Relaxed structures from a DFT study of Al2Cl6 adsorbed on bare Cu(111)

They can include metastable forms and reference structures, such as a clean host or a free molecule. Learned potentials proposed many of the starting structures, and made any amorphous part.

A slab (Al2Cl6Cu64), relaxed in r2SCAN+rVV10 with the first 32 atoms held:
72
Lattice="10.07 0 0 -5.035 8.7209 0 0 0 27" pbc="T T F"
Cu 0 1.454 5
Cu 2.518 1.454 5
Cu 5.035 1.454 5
Cu 7.553 1.454 5
Cu -1.259 3.634 5
Cu 1.259 3.634 5
Cu 3.776 3.634 5
Cu 6.294 3.634 5
Cu -2.518 5.814 5
Cu 0 5.814 5
Cu 2.518 5.814 5
Cu 5.035 5.814 5
Cu -3.776 7.994 5
Cu -1.259 7.994 5
Cu 1.259 7.994 5
Cu 3.776 7.994 5
Cu 1.259 0.727 7.056
Cu 3.776 0.727 7.056
Cu 6.294 0.727 7.056
Cu 8.811 0.727 7.056
Cu 0 2.907 7.056
Cu 2.518 2.907 7.056
Cu 5.035 2.907 7.056
Cu 7.553 2.907 7.056
Cu -1.259 5.087 7.056
Cu 1.259 5.087 7.056
Cu 3.776 5.087 7.056
Cu 6.294 5.087 7.056
Cu -2.518 7.267 7.056
Cu 0 7.267 7.056
Cu 2.518 7.267 7.056
Cu 5.035 7.267 7.056
Cu -1.291 6.556 9.039
Cu 2.479 0.01 9.115
Cu 5.004 0.036 9.102
Cu 7.519 0.025 9.107
Cu 10.051 0.015 9.129
Cu 1.222 2.205 9.085
Cu 3.749 2.195 9.104
Cu 6.261 2.186 9.132
Cu 8.763 2.2 9.126
Cu -0.05 4.387 9.114
Cu 2.477 4.38 9.087
Cu 5.003 4.377 9.088
Cu 7.524 4.368 9.084
Cu 1.223 6.565 9.086
Cu 3.737 6.563 9.092
Cu 6.253 6.578 9.102
Cu -2.557 5.831 11.043
Cu -0.029 1.492 11.112
Cu 2.453 1.488 11.094
Cu 1.21 3.672 11.119
Cu 3.718 3.689 11.102
Cu 6.244 3.671 11.098
Cu 2.463 5.84 11.121
Cu 4.985 5.835 11.111
Cu -0.055 5.867 11.136
Cu -1.271 7.987 11.091
Cu 1.214 8.005 11.119
Cu 3.742 7.997 11.115
Cu 4.967 1.485 11.186
Cu 7.514 1.468 11.194
Cu -1.306 3.665 11.181
Cu -3.806 8.012 11.26
Al -1.457 6.663 13.204
Cl 7.78 0.772 13.644
Cl 4.461 1.896 13.627
Cl -3.227 7.842 13.785
Cl -1.676 4.621 13.922
Al 5.91 0.749 14.736
Cl 0.157 7.343 14.758
Cl 6.129 1.335 16.716

A slab (Al2Cl6Cu64), relaxed in r2SCAN+rVV10 with the first 32 atoms held:
72
Lattice="10.07 0 0 -5.035 8.7209 0 0 0 27" pbc="T T F"
Cu 0 1.454 5
Cu 2.518 1.454 5
Cu 5.035 1.454 5
Cu 7.553 1.454 5
Cu -1.259 3.634 5
Cu 1.259 3.634 5
Cu 3.776 3.634 5
Cu 6.294 3.634 5
Cu -2.518 5.814 5
Cu 0 5.814 5
Cu 2.518 5.814 5
Cu 5.035 5.814 5
Cu -3.776 7.994 5
Cu -1.259 7.994 5
Cu 1.259 7.994 5
Cu 3.776 7.994 5
Cu 1.259 0.727 7.056
Cu 3.776 0.727 7.056
Cu 6.294 0.727 7.056
Cu 8.811 0.727 7.056
Cu 0 2.907 7.056
Cu 2.518 2.907 7.056
Cu 5.035 2.907 7.056
Cu 7.553 2.907 7.056
Cu -1.259 5.087 7.056
Cu 1.259 5.087 7.056
Cu 3.776 5.087 7.056
Cu 6.294 5.087 7.056
Cu -2.518 7.267 7.056
Cu 0 7.267 7.056
Cu 2.518 7.267 7.056
Cu 5.035 7.267 7.056
Cu -1.303 6.556 9.048
Cu 2.49 0.013 9.097
Cu 4.993 0.032 9.076
Cu 7.52 0.025 9.079
Cu 10.036 0.016 9.084
Cu 1.225 2.201 9.087
Cu 3.751 2.194 9.113
Cu 6.249 2.213 9.136
Cu 8.78 2.209 9.101
Cu -0.046 4.38 9.111
Cu 2.482 4.395 9.111
Cu 5.01 4.376 9.11
Cu 7.522 4.371 9.144
Cu 1.234 6.55 9.077
Cu 3.725 6.553 9.12
Cu 6.258 6.553 9.097
Cu 1.221 8.029 11.049
Cu -0.028 1.453 11.102
Cu 2.471 1.465 11.118
Cu 7.513 1.47 11.099
Cu 1.229 3.65 11.098
Cu 3.718 3.652 11.111
Cu -2.559 5.864 11.119
Cu -0.079 5.869 11.084
Cu 4.981 5.859 11.116
Cu -3.821 8.02 11.126
Cu -1.304 7.993 11.122
Cu 3.735 8.03 11.113
Cu 4.984 1.466 11.191
Cu -1.282 3.646 11.193
Cu 6.24 3.669 11.205
Cu 2.455 5.846 11.233
Al 0.013 7.206 13.196
Cl -0.777 3.26 13.632
Cl 5.948 4.302 13.654
Cl 1.806 6.102 13.815
Cl 5.188 0.558 13.866
Al -2.252 4.372 14.742
Cl -1.594 6.517 14.754
Cl 7.626 3.782 16.724

A slab (Al2Cl6Cu64), relaxed in r2SCAN+rVV10 with the first 32 atoms held:
72
Lattice="10.07 0 0 -5.035 8.7209 0 0 0 27" pbc="T T F"
Cu 0 1.454 5
Cu 2.518 1.454 5
Cu 5.035 1.454 5
Cu 7.553 1.454 5
Cu -1.259 3.634 5
Cu 1.259 3.634 5
Cu 3.776 3.634 5
Cu 6.294 3.634 5
Cu -2.518 5.814 5
Cu 0 5.814 5
Cu 2.518 5.814 5
Cu 5.035 5.814 5
Cu -3.776 7.994 5
Cu -1.259 7.994 5
Cu 1.259 7.994 5
Cu 3.776 7.994 5
Cu 1.259 0.727 7.056
Cu 3.776 0.727 7.056
Cu 6.294 0.727 7.056
Cu 8.811 0.727 7.056
Cu 0 2.907 7.056
Cu 2.518 2.907 7.056
Cu 5.035 2.907 7.056
Cu 7.553 2.907 7.056
Cu -1.259 5.087 7.056
Cu 1.259 5.087 7.056
Cu 3.776 5.087 7.056
Cu 6.294 5.087 7.056
Cu -2.518 7.267 7.056
Cu 0 7.267 7.056
Cu 2.518 7.267 7.056
Cu 5.035 7.267 7.056
Cu -1.289 6.561 9.04
Cu 2.465 0.015 9.104
Cu 5.013 0.02 9.083
Cu 7.512 0.032 9.125
Cu 10.048 0.009 9.129
Cu 1.22 2.203 9.092
Cu 3.746 2.199 9.088
Cu 6.272 2.205 9.132
Cu 8.773 2.196 9.108
Cu -0.039 4.379 9.086
Cu 2.48 4.386 9.088
Cu 5.008 4.376 9.103
Cu 7.505 4.369 9.102
Cu 1.211 6.569 9.113
Cu 3.736 6.56 9.085
Cu 6.266 6.568 9.116
Cu -1.293 8.018 11.045
Cu -0.019 1.481 11.115
Cu 2.474 1.486 11.111
Cu 4.977 1.476 11.098
Cu -1.29 3.666 11.119
Cu 1.208 3.667 11.121
Cu 3.699 3.656 11.102
Cu -2.518 5.826 11.09
Cu -0.074 5.834 11.139
Cu 2.46 5.836 11.119
Cu 4.972 5.851 11.094
Cu 3.728 7.999 11.111
Cu 7.521 1.478 11.195
Cu 6.232 3.676 11.185
Cu 1.208 8.018 11.177
Cu -3.806 8.009 11.261
Al -1.473 6.641 13.207
Cl 8.238 1.586 13.644
Cl 5.606 3.9 13.624
Cl -3.384 7.586 13.777
Cl 0.178 7.85 13.938
Al 7.321 3.216 14.736
Cl -1.268 4.902 14.763
Cl 6.918 2.729 16.714

A slab (Al2Cl6Cu64), relaxed in r2SCAN+rVV10 with the first 32 atoms held:
72
Lattice="10.07 0 0 -5.035 8.7209 0 0 0 27" pbc="T T F"
Cu 0 1.454 5
Cu 2.518 1.454 5
Cu 5.035 1.454 5
Cu 7.553 1.454 5
Cu -1.259 3.634 5
Cu 1.259 3.634 5
Cu 3.776 3.634 5
Cu 6.294 3.634 5
Cu -2.518 5.814 5
Cu 0 5.814 5
Cu 2.518 5.814 5
Cu 5.035 5.814 5
Cu -3.776 7.994 5
Cu -1.259 7.994 5
Cu 1.259 7.994 5
Cu 3.776 7.994 5
Cu 1.259 0.727 7.056
Cu 3.776 0.727 7.056
Cu 6.294 0.727 7.056
Cu 8.811 0.727 7.056
Cu 0 2.907 7.056
Cu 2.518 2.907 7.056
Cu 5.035 2.907 7.056
Cu 7.553 2.907 7.056
Cu -1.259 5.087 7.056
Cu 1.259 5.087 7.056
Cu 3.776 5.087 7.056
Cu 6.294 5.087 7.056
Cu -2.518 7.267 7.056
Cu 0 7.267 7.056
Cu 2.518 7.267 7.056
Cu 5.035 7.267 7.056
Cu 10.052 0.022 9.041
Cu 4.988 0.016 9.109
Cu 7.518 0.038 9.09
Cu 1.213 2.216 9.068
Cu 3.756 2.216 9.07
Cu 6.277 2.19 9.133
Cu 8.77 2.206 9.144
Cu -0.033 4.38 9.111
Cu 2.484 4.359 9.133
Cu 4.994 4.38 9.124
Cu 7.535 4.377 9.11
Cu 1.22 6.549 9.107
Cu 3.745 6.546 9.075
Cu -1.28 6.566 9.143
Cu 6.249 6.565 9.115
Cu -2.545 8.711 9.073
Cu 2.462 1.466 11.001
Cu 3.751 8.007 11.033
Cu -0.018 1.427 11.098
Cu 4.983 1.481 11.107
Cu 6.253 3.67 11.121
Cu 2.503 5.849 11.1
Cu -2.597 5.86 11.113
Cu 1.23 8.022 11.09
Cu 1.237 3.628 11.167
Cu 3.748 3.643 11.224
Cu -1.321 3.653 11.177
Cu 4.99 5.839 11.177
Cu -0.03 5.871 11.166
Cu -3.842 8.049 11.173
Cu -1.313 8.037 11.244
Cu 7.506 1.463 11.257
Cl -0.026 4.423 13.008
Al 9.68 0.068 13.244
Al 3.02 1.176 13.252
Cl 7.86 1.225 13.736
Cl -0.964 8.088 13.834
Cl 4.019 2.992 13.886
Cl 4.544 6.819 14.097
Cl 1.161 1.139 14.581

A slab (Al2Cl6Cu64), relaxed in r2SCAN+rVV10 with the first 32 atoms held:
72
Lattice="10.07 0 0 -5.035 8.7209 0 0 0 27" pbc="T T F"
Cu 0 1.454 5
Cu 2.518 1.454 5
Cu 5.035 1.454 5
Cu 7.553 1.454 5
Cu -1.259 3.634 5
Cu 1.259 3.634 5
Cu 3.776 3.634 5
Cu 6.294 3.634 5
Cu -2.518 5.814 5
Cu 0 5.814 5
Cu 2.518 5.814 5
Cu 5.035 5.814 5
Cu -3.776 7.994 5
Cu -1.259 7.994 5
Cu 1.259 7.994 5
Cu 3.776 7.994 5
Cu 1.259 0.727 7.056
Cu 3.776 0.727 7.056
Cu 6.294 0.727 7.056
Cu 8.811 0.727 7.056
Cu 0 2.907 7.056
Cu 2.518 2.907 7.056
Cu 5.035 2.907 7.056
Cu 7.553 2.907 7.056
Cu -1.259 5.087 7.056
Cu 1.259 5.087 7.056
Cu 3.776 5.087 7.056
Cu 6.294 5.087 7.056
Cu -2.518 7.267 7.056
Cu 0 7.267 7.056
Cu 2.518 7.267 7.056
Cu 5.035 7.267 7.056
Cu 5.005 0.01 9.132
Cu 7.504 0.008 9.108
Cu 10.038 0.029 9.109
Cu 1.208 2.207 9.06
Cu 3.767 2.209 9.05
Cu 6.262 2.208 9.111
Cu 8.787 2.193 9.11
Cu -0.023 4.391 9.122
Cu 2.5 4.381 9.122
Cu 4.999 4.37 9.129
Cu 7.509 4.372 9.102
Cu 3.732 6.545 9.117
Cu -1.275 6.559 9.126
Cu 1.233 6.553 9.119
Cu 6.253 6.551 9.083
Cu -2.541 8.716 9.065
Cu 2.481 1.477 10.958
Cu 4.994 1.483 11.122
Cu 7.517 1.478 11.111
Cu 1.228 3.623 11.127
Cu -1.308 3.658 11.101
Cu -2.568 5.843 11.101
Cu 4.987 5.839 11.138
Cu -3.825 8.014 11.09
Cu 3.748 8.042 11.102
Cu -0.036 1.479 11.199
Cu 6.258 3.652 11.198
Cu -0.072 5.818 11.184
Cu 2.489 5.814 11.19
Cu -1.342 8.039 11.173
Cu 1.232 8.048 11.173
Cu 3.721 3.619 11.268
Cl 1.166 6.591 13.024
Al 2.586 2.358 13.215
Al 4.867 4.466 13.291
Cl 3.48 0.407 13.715
Cl 0.451 2.268 13.729
Cl 6.725 3.471 13.836
Cl 5.024 6.576 13.792
Cl 3.393 3.704 14.867

A slab (Al2Cl6Cu64), relaxed in rev-vdW-DF2 with the first 32 atoms held:
72
Lattice="10.204 0 0 -5.102 8.8369 0 0 0 27.3591" pbc="T T F"
Cu 0 1.473 5.066
Cu 2.551 1.473 5.066
Cu 5.102 1.473 5.066
Cu 7.653 1.473 5.066
Cu -1.276 3.682 5.066
Cu 1.276 3.682 5.066
Cu 3.826 3.682 5.066
Cu 6.378 3.682 5.066
Cu -2.551 5.891 5.066
Cu 0 5.891 5.066
Cu 2.551 5.891 5.066
Cu 5.102 5.891 5.066
Cu -3.826 8.1 5.066
Cu -1.276 8.1 5.066
Cu 1.276 8.1 5.066
Cu 3.826 8.1 5.066
Cu 1.276 0.737 7.15
Cu 3.826 0.737 7.15
Cu 6.378 0.737 7.15
Cu 8.928 0.737 7.15
Cu 0 2.946 7.15
Cu 2.551 2.946 7.15
Cu 5.102 2.946 7.15
Cu 7.653 2.946 7.15
Cu -1.276 5.155 7.15
Cu 1.276 5.155 7.15
Cu 3.826 5.155 7.15
Cu 6.378 5.155 7.15
Cu -2.551 7.364 7.15
Cu 0 7.364 7.15
Cu 2.552 7.364 7.15
Cu 5.102 7.364 7.15
Cu 2.517 0.008 9.233
Cu 5.072 0.035 9.222
Cu 7.623 0.025 9.224
Cu 10.187 0.015 9.244
Cu 1.24 2.233 9.203
Cu 3.803 2.224 9.222
Cu 8.882 2.228 9.245
Cu -0.047 4.443 9.232
Cu 2.513 4.436 9.206
Cu 5.073 4.434 9.206
Cu 7.627 4.425 9.203
Cu -1.305 6.643 9.16
Cu 3.79 6.648 9.21
Cu 1.243 6.65 9.204
Cu 6.34 6.662 9.219
Cu 6.346 2.214 9.251
Cu 2.492 1.503 11.238
Cu 3.774 3.735 11.248
Cu 6.332 3.717 11.247
Cu -2.588 5.909 11.192
Cu -1.285 8.092 11.244
Cu -0.024 1.507 11.259
Cu 5.039 1.501 11.332
Cu 7.619 1.485 11.341
Cu -1.317 3.712 11.33
Cu 1.233 3.718 11.268
Cu -0.049 5.943 11.282
Cu 2.502 5.916 11.27
Cu 5.058 5.91 11.26
Cu 1.24 8.11 11.26
Cu 3.798 8.102 11.261
Cu -3.854 8.117 11.393
Al -1.445 6.716 13.369
Cl 7.889 0.829 13.845
Cl 4.522 1.869 13.806
Cl -3.202 7.899 13.992
Cl -1.618 4.664 14.1
Al 5.998 0.734 14.918
Cl 0.247 7.403 14.869
Cl 6.165 1.279 16.928

A slab (Al2Cl6Cu64), relaxed in vdW-DF2 with the first 32 atoms held:
72
Lattice="10.6168 0 0 -5.3084 9.1944 0 0 0 28.4661" pbc="T T F"
Cu 0 1.533 5.271
Cu 2.655 1.533 5.271
Cu 5.308 1.533 5.271
Cu 7.963 1.533 5.271
Cu -1.327 3.831 5.271
Cu 1.327 3.831 5.271
Cu 3.981 3.831 5.271
Cu 6.636 3.831 5.271
Cu -2.655 6.13 5.271
Cu 0 6.13 5.271
Cu 2.655 6.13 5.271
Cu 5.308 6.13 5.271
Cu -3.981 8.428 5.271
Cu -1.327 8.428 5.271
Cu 1.327 8.428 5.271
Cu 3.981 8.428 5.271
Cu 1.327 0.766 7.439
Cu 3.981 0.766 7.439
Cu 6.636 0.766 7.439
Cu 9.289 0.766 7.439
Cu 0 3.065 7.439
Cu 2.655 3.065 7.439
Cu 5.308 3.065 7.439
Cu 7.963 3.065 7.439
Cu -1.327 5.363 7.439
Cu 1.327 5.363 7.439
Cu 3.981 5.363 7.439
Cu 6.636 5.363 7.439
Cu -2.655 7.662 7.439
Cu 0 7.662 7.439
Cu 2.655 7.662 7.439
Cu 5.308 7.662 7.439
Cu -1.349 6.907 9.537
Cu 2.644 0.001 9.601
Cu 5.276 0.027 9.61
Cu 7.942 0.024 9.591
Cu 10.599 0.015 9.586
Cu 1.303 2.317 9.569
Cu 3.972 2.308 9.599
Cu 6.613 2.298 9.625
Cu 9.254 2.318 9.612
Cu -0.034 4.619 9.605
Cu 2.629 4.608 9.574
Cu 5.289 4.605 9.575
Cu 7.948 4.608 9.59
Cu 1.301 6.908 9.571
Cu 3.958 6.91 9.578
Cu 6.615 6.911 9.586
Cu 2.616 1.542 11.698
Cu 0 1.553 11.712
Cu 1.31 3.855 11.72
Cu 3.948 3.874 11.711
Cu 6.61 3.863 11.71
Cu 2.627 6.142 11.723
Cu 5.289 6.141 11.727
Cu -2.675 6.16 11.707
Cu -0.043 6.185 11.747
Cu 1.325 8.431 11.691
Cu 3.973 8.42 11.715
Cu 5.267 1.547 11.799
Cu 7.952 1.54 11.795
Cu -1.346 3.84 11.774
Cu -4.018 8.448 11.757
Cu -1.34 8.391 11.768
Al -1.289 6.885 14.032
Cl 4.884 1.794 14.498
Cl 8.339 1.015 14.576
Cl -1.282 4.798 14.697
Cl -2.882 8.041 14.93
Cl 0.701 7.623 15.175
Al 6.424 0.67 15.565
Cl 6.434 0.961 17.648

A slab (Al2Cl6Cu64), relaxed in rev-vdW-DF2 with the first 32 atoms held:
72
Lattice="10.204 0 0 -5.102 8.8369 0 0 0 27.3591" pbc="T T F"
Cu 0 1.473 5.066
Cu 2.551 1.473 5.066
Cu 5.102 1.473 5.066
Cu 7.653 1.473 5.066
Cu -1.276 3.682 5.066
Cu 1.276 3.682 5.066
Cu 3.826 3.682 5.066
Cu 6.378 3.682 5.066
Cu -2.551 5.891 5.066
Cu 0 5.891 5.066
Cu 2.551 5.891 5.066
Cu 5.102 5.891 5.066
Cu -3.826 8.1 5.066
Cu -1.276 8.1 5.066
Cu 1.276 8.1 5.066
Cu 3.826 8.1 5.066
Cu 1.276 0.737 7.15
Cu 3.826 0.737 7.15
Cu 6.378 0.737 7.15
Cu 8.928 0.737 7.15
Cu 0 2.946 7.15
Cu 2.551 2.946 7.15
Cu 5.102 2.946 7.15
Cu 7.653 2.946 7.15
Cu -1.276 5.155 7.15
Cu 1.276 5.155 7.15
Cu 3.826 5.155 7.15
Cu 6.378 5.155 7.15
Cu -2.551 7.364 7.15
Cu 0 7.364 7.15
Cu 2.552 7.364 7.15
Cu 5.102 7.364 7.15
Cu 5.075 0.007 9.247
Cu 7.607 0.007 9.228
Cu 10.175 0.029 9.229
Cu 1.224 2.232 9.177
Cu 3.82 2.238 9.17
Cu 6.348 2.235 9.233
Cu 8.908 2.22 9.231
Cu -0.021 4.448 9.241
Cu 2.535 4.441 9.233
Cu 5.07 4.422 9.237
Cu 7.609 4.428 9.225
Cu -1.289 6.642 9.243
Cu 1.25 6.638 9.241
Cu 3.784 6.634 9.23
Cu 6.339 6.637 9.2
Cu -2.574 8.835 9.184
Cu 2.52 1.501 11.107
Cu -3.871 8.114 11.241
Cu 3.807 8.142 11.249
Cu 5.06 1.499 11.27
Cu 7.621 1.497 11.261
Cu -1.322 3.703 11.25
Cu 1.254 3.67 11.267
Cu -2.602 5.917 11.254
Cu -0.072 5.887 11.332
Cu 2.531 5.891 11.336
Cu 5.054 5.904 11.266
Cu -1.358 8.142 11.305
Cu 1.252 8.157 11.319
Cu -0.031 1.496 11.36
Cu 3.771 3.673 11.409
Cu 6.337 3.699 11.355
Cl 1.183 6.684 13.178
Al 2.539 2.337 13.385
Al 4.911 4.602 13.459
Cl 3.6 0.488 13.941
Cl 0.416 2.126 13.939
Cl 6.692 3.476 14.039
Cl 5.109 6.68 14.067
Cl 3.297 3.844 14.933

A slab (Al2Cl6Cu64), relaxed in vdW-DF2 with the first 32 atoms held:
72
Lattice="10.6168 0 0 -5.3084 9.1944 0 0 0 28.4661" pbc="T T F"
Cu 0 1.533 5.271
Cu 2.655 1.533 5.271
Cu 5.308 1.533 5.271
Cu 7.963 1.533 5.271
Cu -1.327 3.831 5.271
Cu 1.327 3.831 5.271
Cu 3.981 3.831 5.271
Cu 6.636 3.831 5.271
Cu -2.655 6.13 5.271
Cu 0 6.13 5.271
Cu 2.655 6.13 5.271
Cu 5.308 6.13 5.271
Cu -3.981 8.428 5.271
Cu -1.327 8.428 5.271
Cu 1.327 8.428 5.271
Cu 3.981 8.428 5.271
Cu 1.327 0.766 7.439
Cu 3.981 0.766 7.439
Cu 6.636 0.766 7.439
Cu 9.289 0.766 7.439
Cu 0 3.065 7.439
Cu 2.655 3.065 7.439
Cu 5.308 3.065 7.439
Cu 7.963 3.065 7.439
Cu -1.327 5.363 7.439
Cu 1.327 5.363 7.439
Cu 3.981 5.363 7.439
Cu 6.636 5.363 7.439
Cu -2.655 7.662 7.439
Cu 0 7.662 7.439
Cu 2.655 7.662 7.439
Cu 5.308 7.662 7.439
Cu 2.641 0.004 9.558
Cu 5.298 0.007 9.629
Cu 10.6 0.022 9.576
Cu -1.326 2.302 9.599
Cu 1.304 2.307 9.554
Cu 3.949 2.304 9.559
Cu 6.612 2.312 9.573
Cu -0.018 4.634 9.607
Cu 2.646 4.612 9.608
Cu 5.292 4.622 9.563
Cu 7.929 4.601 9.584
Cu -1.329 6.907 9.616
Cu 1.308 6.905 9.617
Cu 3.954 6.892 9.619
Cu 6.605 6.909 9.592
Cu 2.616 9.19 9.604
Cu 2.602 1.554 11.726
Cu 5.27 1.556 11.731
Cu 7.955 1.56 11.706
Cu -1.38 3.836 11.716
Cu 1.298 3.798 11.68
Cu 4.009 3.814 11.739
Cu 6.596 3.844 11.733
Cu -2.689 6.136 11.717
Cu -4.002 8.437 11.713
Cu -1.399 8.464 11.74
Cu 3.996 8.466 11.69
Cu -0.016 1.544 11.821
Cu -0.081 6.087 11.798
Cu 2.68 6.098 11.763
Cu 5.303 6.153 11.802
Cu 1.315 8.517 11.788
Cl 1.302 6.923 13.668
Al 2.029 1.262 14.121
Al 4.977 3.79 14.072
Cl -0.021 1.326 14.82
Cl 6.402 2.356 14.84
Cl 5.275 5.826 14.773
Cl -2.121 8.781 14.844
Cl 2.947 3.182 15.129

A slab (Cu64), relaxed in vdW-DF2 with the first 32 atoms held:
64
Lattice="10.6168 0 0 -5.3084 9.1944 0 0 0 28.4661" pbc="T T F"
Cu 0 1.533 5.271
Cu 2.655 1.533 5.271
Cu 5.308 1.533 5.271
Cu 7.963 1.533 5.271
Cu -1.327 3.831 5.271
Cu 1.327 3.831 5.271
Cu 3.981 3.831 5.271
Cu 6.636 3.831 5.271
Cu -2.655 6.13 5.271
Cu 0 6.13 5.271
Cu 2.655 6.13 5.271
Cu 5.308 6.13 5.271
Cu -3.981 8.428 5.271
Cu -1.327 8.428 5.271
Cu 1.327 8.428 5.271
Cu 3.981 8.428 5.271
Cu 1.327 0.766 7.439
Cu 3.981 0.766 7.439
Cu 6.636 0.766 7.439
Cu 9.289 0.766 7.439
Cu 0 3.065 7.439
Cu 2.655 3.065 7.439
Cu 5.308 3.065 7.439
Cu 7.963 3.065 7.439
Cu -1.327 5.363 7.439
Cu 1.327 5.363 7.439
Cu 3.981 5.363 7.439
Cu 6.636 5.363 7.439
Cu -2.655 7.662 7.439
Cu 0 7.662 7.439
Cu 2.655 7.662 7.439
Cu 5.308 7.662 7.439
Cu 2.633 0.012 9.587
Cu 5.287 0.013 9.588
Cu 7.941 0.013 9.587
Cu 10.595 0.013 9.587
Cu 1.305 2.311 9.587
Cu 3.96 2.311 9.588
Cu 6.614 2.311 9.588
Cu 9.268 2.311 9.588
Cu -0.022 4.61 9.588
Cu 2.632 4.61 9.587
Cu 5.287 4.61 9.587
Cu 7.941 4.61 9.588
Cu -1.349 6.909 9.587
Cu 1.305 6.909 9.587
Cu 3.96 6.909 9.587
Cu 6.614 6.908 9.587
Cu -0.021 1.545 11.739
Cu 2.633 1.545 11.739
Cu 5.287 1.545 11.74
Cu 7.942 1.545 11.74
Cu -1.348 3.844 11.74
Cu 1.306 3.844 11.739
Cu 3.96 3.844 11.739
Cu 6.614 3.844 11.739
Cu -2.676 6.142 11.739
Cu -0.022 6.143 11.74
Cu 2.633 6.142 11.739
Cu 5.287 6.142 11.739
Cu -4.002 8.441 11.739
Cu -1.348 8.44 11.74
Cu 1.306 8.441 11.739
Cu 3.96 8.441 11.739
